Relaxed structures from a DFT study of antisite disorder in Cr3Si (Pm-3n); long-range order parameter 0.75, where 1 is ordered and 0 random

They can include metastable forms, forms that only their symmetry keeps from distorting, and reference structures, such as a clean host or a free molecule. Many lattices were held, and may come from another functional. Learned potentials proposed many of the starting structures, and made any amorphous part.

A periodic cell (144 Cr and 48 Si atoms), relaxed in PBEsol with the lattice free:
192
Lattice="0.0031 -8.9488 -8.9394 0.0032 -8.9515 8.9421 -13.4417 0.0046 -0.0001" pbc="T T T"
Si -4.494 -8.93 -8.912
Cr -12.326 -8.95 -6.708
Cr -10.125 -8.933 -6.694
Si -7.843 -8.937 -6.688
Cr -5.575 -8.935 -6.699
Cr -3.351 -8.941 -6.7
Cr -1.11 -8.941 -6.71
Si -2.233 -6.718 -6.695
Cr -13.434 -11.171 -5.594
Cr -8.954 -11.167 -5.596
Cr -4.48 -11.194 -5.573
Cr -13.423 -6.718 -5.595
Cr -8.949 -6.698 -5.595
Cr -4.48 -6.705 -5.591
Si 0.004 -13.403 -4.485
Cr -11.205 -12.295 -4.475
Cr -6.72 -12.314 -4.455
Cr -2.238 -12.3 -4.483
Cr -11.208 -10.066 -4.469
Cr -6.729 -10.079 -4.486
Cr -2.239 -10.079 -4.48
Si -4.483 -8.957 -4.467
Si -0.004 -8.949 -4.473
Cr -11.198 -7.871 -4.453
Cr -6.712 -7.841 -4.467
Cr -2.248 -7.849 -4.468
Si -11.211 -5.611 -4.548
Cr -6.703 -5.607 -4.458
Cr -2.231 -5.597 -4.467
Si -4.46 -4.492 -4.454
Si -8.977 -8.947 -4.443
Cr -13.438 -6.703 -3.376
Cr -8.964 -6.692 -3.377
Cr -4.456 -6.707 -3.378
Cr -13.432 -11.18 -3.348
Cr -8.963 -11.198 -3.34
Cr -4.471 -11.204 -3.336
Cr -6.709 -11.147 -2.253
Si -6.708 -6.706 -2.271
Si -2.216 -6.717 -2.254
Cr -10.098 -4.483 -2.254
Si -11.181 -15.66 -2.22
Si -2.258 -15.673 -2.21
Cr -12.308 -13.422 -2.239
Cr -10.101 -13.415 -2.246
Cr -5.543 -13.439 -2.222
Cr -3.368 -13.422 -2.226
Cr -1.13 -13.448 -2.247
Si -7.827 -13.337 -2.154
Si -11.197 -11.18 -2.23
Si -2.227 -11.186 -2.234
Cr -1.103 -8.957 -2.237
Cr -12.338 -8.95 -2.234
Cr -10.087 -8.939 -2.223
Cr -7.843 -8.931 -2.235
Cr -5.588 -8.936 -2.229
Cr -3.353 -8.935 -2.236
Si -11.229 -6.723 -2.249
Cr -12.329 -4.47 -2.249
Cr -7.845 -4.475 -2.234
Cr -5.597 -4.458 -2.218
Cr -3.328 -4.476 -2.216
Cr -1.105 -4.479 -2.228
Si -11.206 -2.238 -2.24
Cr -13.43 -15.672 -1.083
Cr -4.48 -15.662 -1.11
Cr -8.959 -15.644 -1.108
Cr -8.962 -11.196 -1.127
Cr -4.465 -11.197 -1.123
Cr 0.003 -11.184 -1.115
Si -4.457 -6.727 -1.106
Cr -0.011 -6.71 -1.112
Si -8.968 -6.637 -1.103
Cr -8.974 -2.233 -1.122
Si -4.469 -2.234 -1.106
Cr 0 -2.243 -1.116
Cr -11.181 -16.775 0.001
Cr -6.728 -16.753 0.022
Cr -2.242 -16.781 0.006
Cr -11.195 -14.54 0
Cr -6.718 -14.514 -0.005
Cr -2.232 -14.536 0.007
Si -13.433 -13.427 -0.013
Cr -8.961 -13.419 0.042
Cr -4.472 -13.419 0.017
Cr -11.2 -12.319 -0.001
Cr -6.721 -12.306 -0.016
Cr -2.228 -12.31 0.008
Cr -11.192 -10.085 0.016
Cr -6.723 -10.09 -0.011
Cr -2.224 -10.08 0.014
Si -8.941 -8.955 -0.009
Si -4.472 -8.975 0.015
Si -13.421 -8.943 -0.001
Cr -2.234 -7.85 -0.005
Cr -11.184 -7.818 -0.003
Cr -6.696 -7.836 -0.03
Cr -11.186 -5.563 -0.004
Cr -6.717 -5.603 0.003
Cr -2.223 -5.603 -0.009
Si -13.435 -4.471 -0.001
Cr -8.935 -4.457 -0.015
Si -4.471 -4.473 0.024
Cr -6.723 -3.36 -0.002
Cr -2.229 -3.355 -0.007
Cr -11.207 -3.348 0.002
Cr -11.189 -1.123 -0.004
Cr -6.734 -1.117 0.007
Cr -2.256 -1.109 -0.006
Si -13.438 -0.008 -0.012
Cr -8.94 -15.67 1.116
Cr 0.007 -15.686 1.103
Cr -4.472 -15.646 1.113
Cr -8.971 -11.173 1.107
Cr -4.48 -11.203 1.104
Cr -0.004 -11.187 1.112
Cr 0.003 -6.711 1.11
Cr -13.436 -2.228 1.116
Cr -8.96 -2.241 1.105
Cr -8.971 -6.727 1.16
Cr -4.461 -6.715 1.182
Cr -4.483 -2.233 1.162
Cr -11.19 -15.657 2.219
Si -6.693 -15.636 2.25
Cr -12.332 -13.435 2.237
Cr -10.084 -13.435 2.247
Cr -7.824 -13.423 2.248
Cr -5.582 -13.408 2.243
Cr -3.34 -13.428 2.244
Cr -1.127 -13.44 2.223
Si -11.218 -11.215 2.236
Si -6.723 -11.159 2.225
Cr -2.256 -11.204 2.238
Cr -12.355 -8.954 2.241
Si -10.084 -8.946 2.233
Cr -7.808 -8.928 2.234
Cr -5.584 -8.944 2.233
Cr -3.339 -8.943 2.243
Cr -1.128 -8.949 2.237
Si -11.228 -6.696 2.238
Cr -6.735 -6.711 2.234
Cr -2.221 -6.7 2.237
Cr -12.323 -4.463 2.23
Cr -10.085 -4.48 2.229
Cr -7.844 -4.485 2.23
Cr -5.602 -4.495 2.227
Cr -3.347 -4.48 2.234
Cr -1.127 -4.473 2.234
Si -6.705 -2.256 2.233
Si -11.19 -2.232 2.234
Si -2.239 -2.23 2.221
Cr -8.965 -11.187 3.341
Cr -0.005 -11.194 3.344
Cr -8.976 -6.712 3.346
Cr -0.007 -6.707 3.323
Cr -4.484 -11.207 3.354
Cr -4.487 -6.719 3.352
Si -8.949 -13.411 4.469
Si -0.016 -13.41 4.466
Cr -11.205 -12.279 4.475
Si -6.701 -12.294 4.471
Cr -2.231 -12.301 4.467
Cr -11.192 -10.079 4.464
Cr -2.24 -10.065 4.465
Cr -6.726 -10.023 4.477
Si -13.434 -8.96 4.456
Si -4.484 -8.959 4.489
Si -8.95 -8.947 4.484
Cr -11.198 -7.824 4.477
Cr -6.725 -7.822 4.476
Cr -2.248 -7.829 4.472
Cr -11.212 -5.576 4.483
Cr -6.731 -5.577 4.49
Cr -2.234 -5.586 4.483
Si -8.98 -4.469 4.458
Cr -4.479 -4.482 4.461
Cr -8.955 -11.194 5.61
Cr -4.481 -11.19 5.569
Cr 0.002 -11.192 5.589
Cr -8.951 -6.697 5.607
Cr -4.485 -6.704 5.58
Si -0.011 -6.708 5.59
Si -6.734 -11.178 6.712
Si -2.219 -11.187 6.686
Cr -10.087 -8.958 6.695
Cr -7.844 -8.951 6.713
Cr -5.601 -8.968 6.731
Cr -3.36 -8.971 6.724
Cr -12.313 -8.949 6.695
Cr -1.111 -8.936 6.704
Si -6.706 -6.729 6.717
Si -8.969 -8.952 8.931

A periodic cell (144 Cr and 48 Si atoms), relaxed in PBEsol with the lattice free:
192
Lattice="4.4764 -8.9515 4.4727 13.4289 4.4754 -0.0006 0.0003 4.4726 13.4118" pbc="T T T"
Cr 13.426 2.245 1.132
Cr 8.95 2.266 1.149
Si 2.235 -2.224 2.231
Cr 6.705 -2.24 2.233
Cr 1.142 0.02 2.225
Cr 3.391 0.001 2.231
Cr 5.588 -0.007 2.244
Cr 7.823 -0.018 2.248
Cr 12.31 0.008 2.247
Cr 14.558 0.012 2.248
Si 11.19 2.239 2.213
Cr 12.302 4.49 2.242
Cr 10.072 -0.014 2.255
Si 6.731 2.208 2.262
Cr 8.965 -2.244 3.349
Cr 4.468 -2.242 3.357
Cr 13.437 -2.221 3.355
Cr 4.484 2.228 3.374
Cr 8.974 2.243 3.356
Cr 13.423 2.228 3.352
Si 4.473 -8.943 4.47
Cr 6.709 -7.82 4.477
Cr 6.715 -5.598 4.462
Si 11.093 -5.592 4.525
Cr 4.488 -4.463 4.483
Si 8.911 -4.453 4.483
Si 13.442 -4.445 4.499
Cr 2.237 -3.338 4.472
Cr 6.692 -3.33 4.467
Cr 11.215 -3.324 4.467
Cr 15.669 -3.325 4.464
Cr 2.244 -1.125 4.479
Cr 6.704 -1.125 4.475
Cr 11.189 -1.118 4.469
Cr 15.673 -1.087 4.476
Cr 4.484 -0.011 4.484
Si 8.947 -0.003 4.478
Si 13.428 -0.003 4.477
Cr 2.248 1.127 4.478
Cr 6.718 1.123 4.484
Cr 11.184 1.127 4.46
Cr 11.196 3.339 4.46
Cr 6.706 3.359 4.47
Cr 8.941 4.465 4.466
Si 13.44 4.476 4.452
Cr 8.966 -6.707 5.619
Si 4.478 -6.629 5.582
Cr 4.469 -2.254 5.589
Cr 8.951 -2.243 5.594
Cr 13.43 -2.239 5.609
Cr 4.48 2.234 5.6
Cr 8.96 2.239 5.594
Cr 13.422 2.238 5.585
Si 6.737 -6.71 6.732
Cr 3.344 -4.49 6.714
Cr 5.592 -4.49 6.73
Cr 7.82 -4.472 6.724
Cr 10.08 -4.482 6.708
Cr 12.305 -4.48 6.71
Cr 14.559 -4.476 6.717
Si 2.233 -2.248 6.718
Si 6.711 -2.244 6.704
Si 11.182 -2.24 6.701
Si 15.648 -2.237 6.728
Cr 1.136 -0.015 6.685
Cr 3.348 -0.003 6.705
Cr 5.61 0.006 6.717
Cr 7.824 0.003 6.705
Cr 10.069 -0.001 6.699
Cr 12.298 -0.007 6.698
Cr 14.545 0.001 6.7
Si 2.229 2.23 6.718
Si 6.721 2.249 6.724
Si 11.191 2.229 6.701
Cr 7.834 4.483 6.696
Cr 10.074 4.464 6.689
Cr 12.305 4.467 6.683
Cr 4.471 -2.242 7.793
Cr 8.948 -2.233 7.821
Cr 13.414 -2.244 7.827
Cr 4.466 2.232 7.787
Cr 8.965 2.245 7.817
Cr 13.42 2.237 7.809
Cr 13.417 6.711 7.815
Cr 4.472 -6.699 7.859
Cr 4.463 -4.479 8.946
Cr 8.96 -4.478 8.938
Cr 6.716 -3.367 8.945
Cr 11.182 -3.365 8.942
Cr 15.667 -3.377 8.942
Cr 6.714 -1.162 8.944
Cr 11.184 -1.12 8.934
Si 4.483 -0.023 8.924
Si 8.936 0.007 8.933
Si 13.43 -0.001 8.924
Cr 2.233 1.123 8.933
Cr 11.193 1.11 8.935
Cr 15.666 1.109 8.95
Cr 11.2 3.334 8.931
Si 8.975 4.45 8.945
Si 13.465 4.472 8.905
Cr 11.211 5.555 8.942
Cr 6.733 -5.596 8.961
Cr 2.251 -1.135 8.95
Cr 15.65 -1.146 8.963
Cr 6.7 1.119 8.959
Cr 6.705 3.324 8.955
Cr 2.235 3.357 8.952
Cr 8.943 -2.232 10.042
Cr 13.415 -2.243 10.035
Cr 13.41 2.242 10.038
Cr 13.418 6.696 10.037
Cr 4.469 -6.719 10.054
Cr 4.463 -2.262 10.06
Cr 8.965 2.233 10.063
Si 4.533 2.322 10.063
Cr 5.645 0.027 11.142
Si 16.793 -0.031 11.121
Si 11.214 6.716 11.147
Cr 5.635 -4.493 11.184
Cr 7.809 -4.473 11.162
Cr 10.089 -4.456 11.17
Si 15.635 -2.271 11.188
Si 6.702 -2.235 11.179
Si 11.189 -2.211 11.157
Cr 7.847 0.001 11.174
Cr 10.07 0.013 11.168
Cr 12.315 -0.002 11.157
Cr 14.51 -0.006 11.167
Si 2.196 2.248 11.185
Cr 11.198 2.238 11.181
Si 15.603 2.223 11.179
Si 6.751 2.26 11.206
Si 12.314 4.41 11.175
Cr 3.353 4.475 11.17
Cr 5.572 4.479 11.16
Cr 7.854 4.496 11.175
Cr 10.065 4.476 11.191
Cr 14.561 4.484 11.171
Si 3.377 -0.077 11.287
Cr 13.424 -2.266 12.29
Cr 4.469 -2.245 12.279
Cr 8.954 -2.245 12.262
Cr 4.475 2.239 12.345
Cr 8.966 2.223 12.311
Cr 13.414 2.244 12.294
Si 8.978 6.581 12.297
Cr 13.422 6.715 12.315
Si 4.481 -4.482 13.426
Si 8.918 -4.461 13.368
Si 11.195 -3.359 13.412
Cr 6.686 -3.33 13.423
Cr 6.719 -1.119 13.408
Cr 11.186 -1.081 13.388
Cr 15.672 -1.118 13.394
Cr 4.49 -0.006 13.419
Si 8.954 -0.024 13.419
Si 13.415 -0.011 13.387
Cr 2.251 1.14 13.405
Cr 6.716 1.106 13.408
Cr 11.191 1.104 13.412
Cr 15.679 1.115 13.414
Cr 11.21 3.349 13.414
Cr 2.235 3.369 13.405
Cr 6.71 3.353 13.417
Cr 15.678 3.37 13.41
Cr 4.48 4.49 13.4
Si 13.467 4.481 13.435
Cr 6.726 5.555 13.405
Cr 11.179 5.57 13.406
Cr 11.22 7.835 13.418
Si 8.958 4.43 13.456
Cr 8.962 -2.251 14.529
Cr 4.479 -2.242 14.543
Cr 13.426 -2.246 14.507
Cr 4.473 2.236 14.542
Cr 8.975 2.21 14.539
Cr 13.426 2.229 14.528
Si 6.725 -2.245 15.649
Si 11.173 -2.23 15.626
Cr 3.375 0.012 15.65
Cr 5.596 -0.011 15.639
Cr 7.801 -0.001 15.644
Si 14.553 0.1 15.596
Si 11.207 2.228 15.646
Si 15.69 2.275 15.642
Cr 5.593 -4.478 15.659
Cr 10.058 -0.001 15.671
Cr 12.3 -0.012 15.663
Cr 16.803 -0.02 15.659
Cr 4.47 -2.241 16.722
Cr 8.949 -2.237 16.768

A periodic cell (144 Cr and 48 Si atoms), relaxed in PBEsol with the lattice free:
192
Lattice="-0.0062 -8.9507 -8.9564 0.0024 -8.9527 8.9585 -13.4192 -4.4786 -0.006" pbc="T T T"
Cr -8.958 -11.176 -7.828
Cr -4.48 -11.181 -7.844
Cr -12.301 -13.428 -6.728
Cr -10.073 -13.431 -6.714
Cr -7.841 -13.419 -6.72
Cr -11.19 -11.184 -6.718
Si -6.719 -11.19 -6.72
Si -2.243 -11.192 -6.72
Cr -3.353 -8.952 -6.716
Cr -1.116 -8.951 -6.72
Cr -5.602 -8.949 -6.72
Cr -13.42 -15.659 -5.65
Cr -13.417 -11.187 -5.614
Cr -8.951 -11.184 -5.602
Cr -4.495 -11.185 -5.627
Cr -11.2 -16.781 -4.481
Cr -6.726 -14.553 -4.483
Cr -11.2 -14.549 -4.484
Si -8.961 -13.431 -4.472
Si -4.5 -13.402 -4.484
Cr -11.193 -12.3 -4.486
Cr -6.727 -12.317 -4.484
Cr -2.256 -12.263 -4.487
Cr -11.19 -10.072 -4.49
Cr -6.719 -10.07 -4.491
Cr -2.237 -10.092 -4.479
Si -4.469 -8.972 -4.511
Si -8.947 -8.939 -4.48
Si -0.011 -8.945 -4.487
Cr -6.7 -7.846 -4.474
Cr -2.252 -7.817 -4.466
Cr -2.247 -5.598 -4.464
Cr -0.024 -4.483 -4.48
Si -13.414 -15.748 -3.378
Cr -8.946 -15.66 -3.366
Cr -4.485 -15.643 -3.355
Cr -13.418 -11.193 -3.386
Cr -8.959 -11.194 -3.391
Cr -4.494 -11.201 -3.361
Cr -8.944 -6.71 -3.369
Si -4.469 -6.715 -3.376
Cr -3.361 -13.442 -2.256
Cr -1.128 -13.43 -2.252
Si -11.181 -11.171 -2.272
Si -6.738 -11.162 -2.268
Cr -5.595 -8.961 -2.267
Cr -3.361 -8.961 -2.267
Cr -1.134 -8.99 -2.262
Si -11.196 -6.711 -2.26
Cr -3.337 -4.465 -2.258
Cr -12.28 -17.901 -2.246
Cr -10.052 -17.894 -2.239
Cr -7.81 -17.902 -2.237
Si -11.166 -15.659 -2.215
Si -6.716 -15.656 -2.237
Si -2.255 -15.683 -2.202
Cr -12.309 -13.44 -2.236
Cr -10.068 -13.425 -2.245
Cr -7.826 -13.413 -2.235
Cr -5.611 -13.426 -2.232
Si -2.275 -11.202 -2.217
Cr -12.317 -8.958 -2.245
Cr -10.072 -8.942 -2.24
Cr -7.842 -8.944 -2.243
Si -6.702 -6.717 -2.234
Si -2.215 -6.727 -2.219
Cr -5.573 -4.461 -2.244
Cr -1.121 -4.469 -2.24
Cr -13.411 -20.132 -1.082
Cr -8.941 -15.662 -1.134
Cr -4.493 -15.675 -1.108
Cr -13.408 -11.2 -1.136
Cr -8.954 -11.201 -1.139
Cr -4.519 -11.198 -1.14
Cr -0.011 -11.213 -1.085
Cr -13.415 -6.725 -1.142
Si -8.952 -6.718 -1.105
Cr -4.463 -6.727 -1.138
Si -11.259 -12.319 -0.097
Cr -11.195 -21.258 0.001
Cr -11.173 -19.031 0.01
Cr -6.704 -19.034 0.006
Cr -13.418 -17.916 -0.015
Si -8.935 -17.889 0
Si -4.471 -17.905 0.004
Cr -11.184 -16.807 0.001
Cr -6.703 -16.781 0.006
Cr -2.244 -16.781 0.008
Cr -11.19 -14.583 0.019
Cr -6.716 -14.596 -0.001
Cr -2.26 -14.533 0.006
Si -8.941 -13.448 -0.011
Cr -4.467 -13.416 -0.009
Si -6.65 -12.33 -0.002
Cr -2.252 -12.332 0.003
Cr -11.177 -10.063 0.005
Cr -6.707 -10.055 0.006
Cr -2.254 -10.097 -0.002
Si -13.414 -8.963 -0.01
Si -8.942 -8.982 0.024
Si -4.479 -8.976 -0.038
Si -0.053 -8.982 -0.006
Cr -11.164 -7.846 -0.003
Cr -6.7 -7.841 -0.002
Cr -2.259 -7.828 -0.001
Cr -11.173 -5.577 -0.007
Cr -6.698 -5.568 -0.013
Cr -2.263 -5.575 -0.012
Si -8.942 -4.461 0.024
Cr -4.457 -4.465 -0.01
Cr -6.695 -3.347 0
Cr -2.229 -3.343 -0.007
Cr -2.232 -1.129 0.003
Cr -13.419 -20.141 1.113
Cr -8.95 -15.654 1.115
Cr -4.486 -15.671 1.129
Cr -13.418 -11.197 1.115
Cr -8.919 -11.191 1.133
Cr -4.499 -11.2 1.135
Cr -0.011 -11.209 1.125
Cr -13.417 -6.722 1.113
Si -4.497 -6.65 1.128
Cr -8.936 -6.726 1.158
Cr -12.31 -17.912 2.237
Cr -10.072 -17.904 2.24
Cr -7.835 -17.907 2.239
Si -11.2 -15.691 2.24
Si -2.24 -15.675 2.249
Cr -12.333 -13.421 2.218
Cr -7.803 -13.409 2.221
Cr -5.605 -13.435 2.227
Cr -3.322 -13.44 2.234
Cr -1.109 -13.442 2.224
Si -2.244 -11.193 2.229
Cr -3.366 -8.954 2.23
Cr -1.134 -8.954 2.249
Cr -12.308 -8.947 2.232
Cr -5.58 -8.931 2.242
Si -11.177 -6.716 2.229
Cr -6.716 -6.71 2.229
Cr -2.246 -6.723 2.198
Cr -5.605 -4.481 2.226
Cr -3.364 -4.48 2.224
Cr -1.114 -4.472 2.227
Si -6.728 -15.664 2.252
Si -10.066 -13.483 2.348
Si -11.202 -11.165 2.252
Si -6.712 -11.163 2.263
Cr -10.057 -8.949 2.254
Cr -7.821 -8.948 2.259
Cr -4.481 -15.659 3.316
Cr -0.03 -6.705 3.345
Cr -8.948 -15.647 3.376
Cr -8.95 -11.219 3.38
Cr -4.471 -11.194 3.36
Cr -0.007 -11.213 3.365
Cr -8.937 -6.712 3.364
Cr -4.453 -6.715 3.405
Si -4.472 -13.413 4.445
Si -2.218 -5.602 4.366
Cr -11.183 -16.812 4.476
Cr -11.174 -14.564 4.465
Cr -6.693 -14.539 4.5
Si -13.405 -13.442 4.457
Si -8.903 -13.425 4.53
Cr -11.177 -12.301 4.5
Cr -6.7 -12.283 4.485
Cr -2.242 -12.297 4.474
Cr -11.182 -10.057 4.482
Cr -6.701 -10.05 4.485
Cr -2.224 -10.086 4.467
Si -8.952 -8.955 4.485
Cr -4.458 -8.932 4.473
Cr -2.246 -7.898 4.493
Cr -6.707 -7.834 4.485
Cr -0.027 -4.497 4.487
Cr -13.415 -15.671 5.597
Si -13.313 -11.169 5.604
Cr -8.93 -11.183 5.616
Cr -4.474 -11.191 5.61
Cr -12.293 -13.412 6.716
Cr -10.052 -13.445 6.726
Si -11.126 -11.191 6.748
Si -6.702 -11.191 6.724
Si -2.231 -11.175 6.713
Cr -3.368 -8.951 6.71
Cr -5.592 -8.945 6.718
Cr -1.128 -8.929 6.703
Cr -7.805 -13.433 6.751
Cr -4.463 -11.173 7.821
Cr -8.926 -11.19 7.852
Si -0.006 -8.96 8.946
